Relaxed structures: P6/mmm La10Si8O3(10-10) on C2/c CaAl4O7(100)

2 cells of La10Si8O3(10-10) on 2 of CaAl4O7(100), with [0001] along [010]; the film is strained by −0.6% and −5.0% in the plane and +3.4% along its normal. The learned potential PET-MAD placed the film on the substrate, for up to three pairs of terminations. DFT then relaxed up to 6 Å on each side of the interface, with the rest of the substrate held and the rest of the film rigid, and the same atoms of each slab alone.

The interface (48 Al, 12 Ca, 40 La, 96 O and 32 Si atoms), relaxed in r2SCAN+rVV10:
228
Lattice="0 8.8619 0 -10.882 0 0 0 0 51.2" pbc="T T F"
O -7.688 8.642 6.824
O -2.247 8.642 6.824
Ca -6.824 6.538 7.238
Ca -1.383 6.538 7.238
O -7.879 4.479 7.644
O -2.438 4.479 7.644
O -5.906 2.255 7.71
O -0.465 2.255 7.71
Al -6.664 0.773 7.896
Al -1.223 0.773 7.896
O -10.765 5.064 7.875
O -5.324 5.064 7.875
Al -8.996 8.493 8.086
Al -3.555 8.493 8.086
Al -6.433 3.763 8.297
Al -0.992 3.763 8.297
Al -9.177 5.212 8.502
Al -3.736 5.212 8.502
O -8.653 6.866 8.513
O -3.212 6.866 8.513
O -10.791 8.486 8.543
O -5.35 8.486 8.543
O -8.099 0.875 8.981
O -2.658 0.875 8.981
O -6.632 3.864 10.136
O -1.191 3.864 10.136
O -9.355 4.707 10.188
O -3.914 4.707 10.188
Al -10.776 8.076 10.432
Al -5.335 8.076 10.432
Al -8.05 0.796 10.718
Al -2.609 0.796 10.718
O -5.991 6.548 10.934
O -0.55 6.548 10.934
Al -5.476 4.893 11.042
Al -0.035 4.893 11.042
Al -8.144 3.845 11.115
Al -2.703 3.845 11.115
O -9.196 8.389 11.118
O -3.755 8.389 11.118
O -6.418 0.391 11.152
O -0.977 0.391 11.152
O -8.62 2.237 11.435
O -3.179 2.237 11.435
Ca -10.479 1.705 12.569
Ca -5.038 1.705 12.569
O -10.479 4.14 12.569
O -5.038 4.14 12.569
O -7.759 4.722 12.569
O -2.318 4.722 12.569
Ca -7.759 7.157 12.569
Ca -2.318 7.157 12.569
O -9.06 0.466 13.981
O -3.619 0.466 13.981
O -6.766 2.263 14.03
O -1.325 2.263 14.03
Al -7.277 3.909 14.047
Al -1.836 3.909 14.047
Al -9.998 4.953 14.047
Al -4.557 4.953 14.047
O -9.487 6.599 14.03
O -4.046 6.599 14.03
O -6.34 8.396 13.981
O -0.899 8.396 13.981
Al -7.446 0.766 14.575
Al -2.005 0.766 14.575
Al -10.167 8.095 14.575
Al -4.726 8.095 14.575
O -8.846 3.926 14.938
O -3.405 3.926 14.938
O -6.125 4.936 14.938
O -0.684 4.936 14.938
O -7.553 0.505 16.343
O -2.112 0.505 16.343
O -10.274 8.357 16.343
O -4.833 8.357 16.343
Al -8.953 3.664 16.706
Al -3.512 3.664 16.706
Al -6.232 5.197 16.706
Al -0.791 5.197 16.706
Al -9.122 0.522 17.235
Al -3.681 0.522 17.235
Al -6.401 8.34 17.235
Al -0.96 8.34 17.235
O -9.633 2.168 17.252
O -4.192 2.168 17.252
O -7.339 3.965 17.301
O -1.898 3.965 17.301
O -10.06 4.897 17.301
O -4.619 4.897 17.301
O -6.912 6.694 17.252
O -1.471 6.694 17.252
O -5.92 0.291 18.712
O -0.479 0.291 18.712
Ca -5.92 2.726 18.712
Ca -0.479 2.726 18.712
Ca -8.64 6.136 18.712
Ca -3.199 6.136 18.712
O -8.64 8.571 18.712
O -3.199 8.571 18.712
O -7.738 2.176 19.868
O -9.998 4.025 20.009
Al -8.149 0.548 20.149
O -4.496 3.989 20.104
O -7.242 4.897 20.113
Al -2.715 0.562 20.185
O -2.223 2.21 20.154
O -1.779 4.95 20.233
O -4.963 6.711 20.222
Al -10.853 8.364 20.207
Al -5.399 8.383 20.2
O -10.355 6.714 20.265
Al -8.395 3.615 20.5
Al -5.62 5.182 20.724
Al -2.897 3.698 20.766
Al -0.147 5.202 20.82
O -9.676 0.521 21.127
O -1.552 8.429 21.08
O -6.926 8.588 21.109
O -4.245 0.505 21.164
O -8.46 3.612 22.233
O -3.041 3.894 22.531
O -5.827 4.78 22.478
O -0.077 4.831 22.63
O -7.919 6.62 22.8
Al -1.7 8.009 22.794
Al -7.133 8.144 22.809
Al -9.77 0.712 22.916
Al -7.537 4.957 22.936
Al -4.435 0.762 22.957
O -2.284 6.449 23.211
O -0.105 8.396 23.427
Al -9.762 3.71 23.488
Al -4.588 3.866 23.458
Al -1.737 4.78 23.528
O -2.868 0.223 23.613
O -8.23 0.348 23.646
O -10.467 2.141 23.611
O -5.081 2.217 23.6
O -5.559 8.363 23.563
O -8.531 4.671 24.418
Ca -9.723 6.724 24.402
Ca -4.006 7.11 24.637
O -4.624 4.893 24.891
La -1.137 1.16 25.308
La -6.788 0.736 25.888
La -6.701 4.973 26.299
La -2.811 4.763 26.63
Si -8.833 2.757 27.032
Si -8.769 7.417 27.025
Si -0.326 7.415 26.95
Si -0.239 3.1 27.242
Si -4.802 7.253 27.576
Si -4.752 2.74 27.818
La -10.018 0.685 28.976
La -9.993 5.226 28.959
La -2.191 7.398 29.304
La -2.112 2.838 29.472
La -7.221 2.896 29.508
La -7.151 7.367 29.501
O -2.261 5.148 29.986
O -7.566 0.695 30.138
O -7.562 5.141 30.072
O -2.205 0.655 30.179
La -4.71 5.111 30.535
La -4.742 0.702 30.579
Si -10.246 2.926 31.322
Si -10.262 7.34 31.313
La -8.154 0.714 32.429
La -1.418 0.677 32.441
Si -5.962 2.917 32.448
La -8.154 5.144 32.429
La -1.418 5.108 32.441
Si -5.962 7.348 32.448
Si -3.609 2.899 32.456
Si -3.609 7.33 32.456
La -10.217 2.911 34.393
La -10.217 7.342 34.393
Si -7.12 2.935 34.548
Si -7.12 7.366 34.548
La -4.779 0.696 34.557
Si -2.443 2.893 34.55
La -4.779 5.127 34.557
Si -2.443 7.324 34.55
O -10.23 0.695 34.824
O -10.23 5.125 34.824
La -8.257 0.716 36.506
La -1.311 0.681 36.504
La -8.257 5.147 36.506
La -1.311 5.112 36.504
Si -5.976 2.923 36.682
Si -3.586 2.901 36.686
Si -3.586 7.332 36.686
Si -5.976 7.354 36.682
Si -10.21 2.913 37.816
Si -10.21 7.344 37.816
La -4.757 0.694 38.684
La -4.757 5.125 38.684
La -7.505 2.911 39.376
La -2.003 2.914 39.367
La -7.505 7.342 39.376
La -2.003 7.345 39.367
O -7.578 0.694 39.803
O -2.114 0.698 39.773
O -7.578 5.125 39.803
O -2.114 5.129 39.773
La -10.206 0.696 40.297
La -10.206 5.126 40.297
Si -4.793 2.912 41.049
Si -4.793 7.343 41.049
Si -9.047 2.914 42.242
Si -0.526 2.912 42.228
Si -9.047 7.345 42.242
Si -0.526 7.343 42.228
La -6.75 0.696 42.288
La -2.832 0.697 42.271
La -6.75 5.127 42.288
La -2.832 5.128 42.271
O -4.785 0.697 43.831
O -4.785 5.128 43.831
La -10.227 0.698 44.265
Si -7.955 2.916 44.303
Si -1.626 2.914 44.282
La -10.227 5.129 44.265
Si -7.955 7.347 44.303
Si -1.626 7.345 44.282
La -4.779 2.906 44.516
La -4.779 7.337 44.516

The strained slab of P6/mmm La10Si8O3(10-10) alone (40 La, 12 O and 32 Si atoms), relaxed in r2SCAN+rVV10:
84
Lattice="0 8.8619 0 -10.882 0 0 0 0 30.72" pbc="T T F"
La -6.719 0.807 6.536
La -2.665 0.804 6.538
La -6.718 5.239 6.537
La -2.663 5.235 6.538
Si -8.952 3.022 6.581
Si -0.432 3.02 6.581
Si -8.952 7.453 6.58
Si -0.432 7.451 6.581
Si -4.692 3.021 7.414
Si -4.692 7.453 7.414
La -10.133 0.806 8.342
La -10.133 5.237 8.342
O -7.057 0.81 8.982
O -2.324 0.802 8.981
O -7.056 5.241 8.983
O -2.325 5.233 8.981
La -7.508 3.025 9.331
La -1.873 3.017 9.334
La -1.873 7.448 9.334
La -7.508 7.457 9.331
La -4.69 0.806 9.972
La -4.689 5.237 9.972
Si -10.131 3.022 10.928
Si -10.131 7.453 10.928
La -8.059 0.825 12.059
La -1.323 0.788 12.071
Si -5.867 3.029 12.078
Si -3.513 3.011 12.087
La -1.323 5.219 12.071
La -8.059 5.256 12.059
Si -3.513 7.442 12.087
Si -5.867 7.46 12.078
La -10.121 3.023 14.024
La -10.121 7.454 14.024
La -4.684 0.808 14.187
Si -7.024 3.047 14.178
Si -2.348 3.005 14.181
La -4.684 5.239 14.187
Si -2.348 7.436 14.181
Si -7.024 7.478 14.178
O -10.134 0.806 14.454
O -10.134 5.237 14.454
La -8.162 0.828 16.136
La -1.216 0.792 16.135
La -1.216 5.223 16.135
La -8.162 5.259 16.136
Si -5.88 3.035 16.312
Si -3.49 3.013 16.317
Si -3.49 7.444 16.317
Si -5.88 7.466 16.312
Si -10.114 3.025 17.447
Si -10.114 7.456 17.447
La -4.661 0.806 18.314
La -4.661 5.237 18.314
La -7.409 3.022 19.007
La -1.907 3.026 18.997
La -7.409 7.453 19.007
La -1.907 7.457 18.997
O -7.482 0.806 19.433
O -2.018 0.809 19.403
O -7.482 5.237 19.433
O -2.018 5.24 19.403
La -10.11 0.807 19.927
La -10.11 5.238 19.927
Si -4.697 3.023 20.679
Si -4.697 7.455 20.679
La -6.655 0.807 21.919
La -2.737 0.808 21.901
Si -8.951 3.025 21.872
Si -0.43 3.024 21.858
La -6.655 5.238 21.919
La -2.737 5.239 21.901
Si -8.951 7.456 21.872
Si -0.43 7.455 21.858
O -4.689 0.808 23.462
O -4.689 5.239 23.462
La -10.131 0.81 23.895
Si -7.86 3.028 23.933
Si -1.53 3.026 23.912
La -10.131 5.24 23.895
Si -7.86 7.459 23.933
Si -1.53 7.457 23.912
La -4.684 3.018 24.147
La -4.684 7.449 24.147

The strained slab of P6/mmm La10Si8O3(10-10) alone (40 La, 12 O and 32 Si atoms), relaxed in r2SCAN+rVV10:
84
Lattice="0 8.8619 0 -10.882 0 0 0 0 33.6" pbc="T T F"
La -6.808 2.57 7.007
La -6.808 7.001 7.008
O -6.181 0.354 7.427
O -6.181 4.785 7.427
La -3.866 0.354 7.951
La -3.867 4.785 7.951
Si -9.079 2.57 8.767
Si -9.079 7.001 8.767
La -0.269 0.356 9.577
La -0.269 4.787 9.576
Si -2.484 2.571 9.699
Si -2.484 7.002 9.699
Si -4.854 2.569 9.785
Si -4.854 7 9.785
La -7.031 0.353 9.88
La -7.031 4.784 9.879
La -9.076 2.571 11.762
Si -1.234 2.575 11.779
La -9.077 7.002 11.762
Si -1.234 7.006 11.779
La -3.603 0.355 11.874
Si -5.961 2.566 11.913
La -3.603 4.786 11.874
Si -5.961 6.997 11.913
O -8.962 0.355 12.313
O -8.962 4.786 12.313
La -7.061 0.339 13.848
La -0.115 0.374 13.85
La -7.061 4.77 13.848
La -0.115 4.805 13.85
Si -4.786 2.559 14.03
Si -2.397 2.581 14.026
Si -4.786 6.99 14.03
Si -2.397 7.012 14.026
Si -9.045 2.571 15.16
Si -9.045 7.002 15.16
La -3.616 0.352 16.027
La -3.616 4.783 16.027
La -6.369 2.572 16.711
La -0.868 2.569 16.72
La -6.369 7.003 16.711
La -0.868 7 16.72
O -6.259 0.356 17.117
O -0.795 0.352 17.147
O -6.259 4.787 17.117
O -0.795 4.783 17.147
La -9.047 0.352 17.639
La -9.047 4.783 17.639
Si -3.583 2.569 18.428
Si -3.583 7 18.428
La -1.513 0.335 19.582
La -5.659 0.372 19.569
Si -10.204 2.558 19.597
Si -7.851 2.575 19.589
La -5.659 4.803 19.569
La -1.513 4.766 19.582
Si -10.204 6.988 19.597
Si -7.851 7.006 19.589
La -3.636 2.57 21.497
La -3.636 7.001 21.497
Si -0.52 2.565 21.638
Si -0.52 6.996 21.638
La -9.033 0.355 21.681
Si -6.732 2.576 21.715
La -9.033 4.786 21.681
Si -6.732 7.007 21.715
O -3.707 0.354 21.94
O -3.707 4.785 21.94
La -1.632 0.353 23.603
La -1.632 4.784 23.603
La -5.502 0.355 23.797
Si -10.25 2.57 23.771
La -5.502 4.786 23.797
Si -10.25 7.001 23.771
Si -7.863 2.571 23.852
Si -7.863 7.002 23.852
Si -3.54 2.57 24.697
Si -3.54 7.001 24.697
La -9.239 0.354 25.588
La -9.239 4.785 25.588
O -0.576 0.358 26.297
O -0.576 4.789 26.297
La -1.281 2.57 26.476
La -1.281 7.001 26.476

The interface (48 Al, 12 Ca, 40 La, 96 O and 32 Si atoms), relaxed in r2SCAN+rVV10:
228
Lattice="0 8.8619 0 -10.882 0 0 0 0 50.4" pbc="T T F"
O -7.688 8.642 6.604
O -2.247 8.642 6.604
Ca -6.824 6.538 7.018
Ca -1.383 6.538 7.018
O -7.879 4.479 7.424
O -2.438 4.479 7.424
O -5.906 2.255 7.489
O -0.465 2.255 7.489
Al -6.664 0.773 7.675
Al -1.223 0.773 7.675
O -10.765 5.064 7.655
O -5.324 5.064 7.655
Al -8.996 8.493 7.866
Al -3.555 8.493 7.866
Al -6.433 3.763 8.076
Al -0.992 3.763 8.076
Al -9.177 5.212 8.281
Al -3.736 5.212 8.281
O -8.653 6.866 8.293
O -3.212 6.866 8.293
O -10.791 8.486 8.323
O -5.35 8.486 8.323
O -8.099 0.875 8.761
O -2.658 0.875 8.761
O -6.632 3.864 9.916
O -1.191 3.864 9.916
O -9.355 4.707 9.968
O -3.914 4.707 9.968
Al -10.776 8.076 10.212
Al -5.335 8.076 10.212
Al -8.05 0.796 10.498
Al -2.609 0.796 10.498
O -5.991 6.548 10.714
O -0.55 6.548 10.714
Al -5.476 4.893 10.822
Al -0.035 4.893 10.822
O -6.418 0.391 10.931
O -0.977 0.391 10.931
Al -8.144 3.845 10.895
Al -2.703 3.845 10.895
O -9.196 8.389 10.898
O -3.755 8.389 10.898
O -8.62 2.237 11.214
O -3.179 2.237 11.214
Ca -10.479 1.705 12.349
Ca -5.038 1.705 12.349
O -10.479 4.14 12.349
O -5.038 4.14 12.349
O -7.759 4.722 12.349
O -2.318 4.722 12.349
Ca -7.759 7.157 12.349
Ca -2.318 7.157 12.349
O -9.06 0.466 13.761
O -3.619 0.466 13.761
O -6.766 2.263 13.809
O -1.325 2.263 13.809
Al -7.277 3.909 13.826
Al -1.836 3.909 13.826
Al -9.998 4.953 13.826
Al -4.557 4.953 13.826
O -9.487 6.599 13.809
O -4.046 6.599 13.809
O -6.34 8.396 13.761
O -0.899 8.396 13.761
Al -7.446 0.766 14.355
Al -2.005 0.766 14.355
Al -10.167 8.095 14.355
Al -4.726 8.095 14.355
O -8.846 3.926 14.718
O -3.405 3.926 14.718
O -6.125 4.936 14.718
O -0.684 4.936 14.718
O -7.553 0.505 16.123
O -2.112 0.505 16.123
O -10.274 8.357 16.123
O -4.833 8.357 16.123
Al -8.953 3.664 16.486
Al -3.512 3.664 16.486
Al -6.232 5.197 16.486
Al -0.791 5.197 16.486
Al -9.122 0.522 17.015
Al -3.681 0.522 17.015
O -9.633 2.168 17.032
O -4.192 2.168 17.032
O -6.912 6.694 17.032
O -1.471 6.694 17.032
Al -6.401 8.34 17.015
Al -0.96 8.34 17.015
O -7.339 3.965 17.081
O -1.898 3.965 17.081
O -10.06 4.897 17.081
O -4.619 4.897 17.081
O -5.92 0.291 18.492
O -0.479 0.291 18.492
Ca -5.92 2.726 18.492
Ca -0.479 2.726 18.492
Ca -8.64 6.136 18.492
Ca -3.199 6.136 18.492
O -8.64 8.571 18.492
O -3.199 8.571 18.492
O -7.721 2.163 19.687
O -4.321 4.051 19.701
O -7.188 4.858 19.671
Al -8.22 0.56 19.945
O -9.952 4.015 19.854
Al -2.742 0.534 20.006
O -2.184 2.178 20.039
O -4.945 6.729 20
Al -5.436 8.383 19.961
Al -0.011 8.36 20.028
O -1.724 4.968 20.116
O -10.316 6.726 20.097
Al -8.311 3.645 20.298
Al -5.578 5.144 20.275
Al -2.843 3.704 20.57
Al -0.082 5.206 20.648
O -4.321 0.532 20.917
O -1.603 8.342 20.895
O -6.989 8.536 20.851
O -9.724 0.539 20.961
O -5.768 4.433 21.836
O -8.31 3.657 22.034
O -3.025 3.935 22.409
O -0.049 4.814 22.489
Al -7.164 8.041 22.505
O -7.739 6.445 22.62
Al -4.478 0.684 22.726
Al -1.693 7.991 22.672
Al -9.87 0.678 22.797
Al -7.174 4.827 22.9
Al -4.707 3.757 23.085
Al -9.64 3.697 23.206
O -0.048 8.203 23.157
O -2.983 0.072 23.291
O -5.65 8.316 23.339
O -5.118 2.129 23.401
Al -1.685 4.752 23.378
O -2.138 6.432 23.399
O -8.315 0.104 23.459
O -10.402 2.183 23.476
O -5.648 4.915 24.122
Ca -9.497 6.735 24.085
O -8.436 4.551 24.25
Ca -4.19 6.863 24.29
La -6.818 0.378 25.544
La -1.205 2.335 26.06
La -6.848 4.592 26.082
Si -3.557 0.211 26.433
Si -3.541 4.561 26.362
Si -9.924 0.168 26.455
Si -9.986 4.613 26.501
La -1.335 6.793 26.515
O -6.75 7.013 26.586
O -6.786 2.32 26.789
La -4.832 2.358 28.214
La -8.643 6.908 28.207
La -4.903 6.91 28.162
La -8.688 2.35 28.291
Si -2.539 4.595 28.519
Si -2.527 0.177 28.561
Si -0.12 0.17 28.567
Si -0.173 4.617 28.602
Si -6.757 4.646 29.608
Si -6.754 0.184 29.749
La -1.354 2.398 30.525
La -1.361 6.828 30.543
La -9.456 0.186 31.245
La -4.076 0.189 31.236
La -9.456 4.617 31.245
La -4.076 4.62 31.236
O -3.965 2.404 31.642
O -3.965 6.835 31.642
O -9.383 2.4 31.672
O -9.383 6.831 31.672
La -6.753 2.4 32.164
La -6.753 6.831 32.164
Si -1.289 0.186 32.953
Si -1.289 4.617 32.953
Si -7.911 0.174 34.122
Si -5.557 0.192 34.114
La -10.101 2.382 34.107
La -3.365 2.42 34.094
Si -7.911 4.605 34.122
Si -5.557 4.623 34.114
La -10.101 6.814 34.107
La -3.365 6.85 34.094
La -1.303 0.186 36.059
La -1.303 4.617 36.059
Si -9.077 0.168 36.216
Si -4.4 0.21 36.214
La -6.74 2.402 36.223
Si -9.077 4.599 36.216
Si -4.4 4.641 36.214
La -6.74 6.833 36.223
O -1.29 2.4 36.49
O -1.29 6.831 36.49
La -10.208 2.386 38.17
La -3.262 2.422 38.172
La -10.208 6.817 38.17
La -3.262 6.853 38.172
Si -5.544 0.198 38.348
Si -5.544 4.629 38.348
Si -7.934 0.176 38.352
Si -7.934 4.607 38.352
Si -1.297 0.19 39.454
Si -1.297 4.621 39.454
La -6.738 2.401 40.423
La -6.738 6.832 40.423
La -9.542 0.185 41.036
La -3.937 0.189 41.031
La -9.542 4.616 41.036
La -3.937 4.62 41.031
O -9.182 2.401 41.509
O -4.255 2.405 41.518
O -9.182 6.831 41.509
O -4.255 6.836 41.518
La -1.313 2.403 42.083
La -1.313 6.834 42.083
Si -6.731 0.193 42.901
Si -6.731 4.624 42.901
Si -0.119 0.187 43.832
La -8.784 2.401 43.84
La -4.693 2.404 43.848
Si -0.119 4.618 43.832
La -8.784 6.832 43.84
La -4.693 6.835 43.848
Si -2.476 0.192 43.851
Si -2.476 4.623 43.851

The strained slab of P6/mmm La10Si8O3(10-10) alone (40 La, 12 O and 32 Si atoms), relaxed in r2SCAN+rVV10:
84
Lattice="0 8.8619 0 -10.882 0 0 0 0 32" pbc="T T F"
La -6.7 0.21 7.077
La -6.7 4.641 7.077
Si -9.845 0.209 7.493
Si -3.545 0.209 7.482
La -1.255 2.425 7.512
Si -9.845 4.64 7.493
Si -3.545 4.64 7.482
La -1.255 6.856 7.512
O -6.697 2.423 7.794
O -6.697 6.854 7.794
La -8.621 2.424 9.331
La -4.769 2.425 9.322
La -8.621 6.855 9.331
La -4.769 6.856 9.322
Si -2.459 0.21 9.599
Si -0.063 0.209 9.605
Si -2.459 4.641 9.599
Si -0.063 4.64 9.605
Si -6.697 0.209 10.697
Si -6.697 4.64 10.697
La -1.282 2.425 11.61
La -1.282 6.856 11.61
La -9.394 0.208 12.304
La -4.014 0.212 12.295
La -9.394 4.639 12.304
La -4.014 4.643 12.295
O -9.321 2.423 12.73
O -3.904 2.426 12.701
O -9.321 6.854 12.73
O -3.904 6.857 12.701
La -6.691 2.422 13.223
La -6.691 6.853 13.223
Si -1.227 0.208 14.012
Si -1.227 4.639 14.012
Si -7.849 0.197 15.181
Si -5.495 0.215 15.172
La -10.04 2.405 15.165
La -3.304 2.442 15.153
Si -7.849 4.628 15.181
Si -5.495 4.646 15.172
La -10.04 6.836 15.165
La -3.304 6.873 15.153
La -1.241 0.209 17.118
La -1.241 4.64 17.118
Si -9.015 0.191 17.275
Si -4.338 0.233 17.273
La -6.679 2.425 17.282
Si -9.015 4.622 17.275
Si -4.338 4.664 17.273
La -6.679 6.856 17.282
O -1.228 2.423 17.549
O -1.228 6.854 17.549
La -10.147 2.409 19.229
La -3.201 2.445 19.23
La -10.147 6.84 19.229
La -3.201 6.876 19.23
Si -7.872 0.199 19.411
Si -5.482 0.221 19.407
Si -7.872 4.629 19.411
Si -5.482 4.652 19.407
Si -1.235 0.213 20.513
Si -1.235 4.644 20.513
La -6.677 2.423 21.482
La -6.677 6.854 21.482
La -9.48 0.208 22.095
La -3.876 0.212 22.09
La -9.48 4.639 22.095
La -3.876 4.643 22.09
O -9.121 2.423 22.568
O -4.194 2.427 22.577
O -9.121 6.854 22.568
O -4.194 6.858 22.577
La -1.252 2.425 23.142
La -1.252 6.856 23.142
Si -6.67 0.215 23.96
Si -6.67 4.646 23.96
Si -2.415 0.215 24.91
Si -0.057 0.21 24.891
La -8.723 2.424 24.899
La -4.631 2.427 24.907
Si -2.415 4.646 24.91
Si -0.057 4.641 24.891
La -8.723 6.855 24.899
La -4.631 6.858 24.907
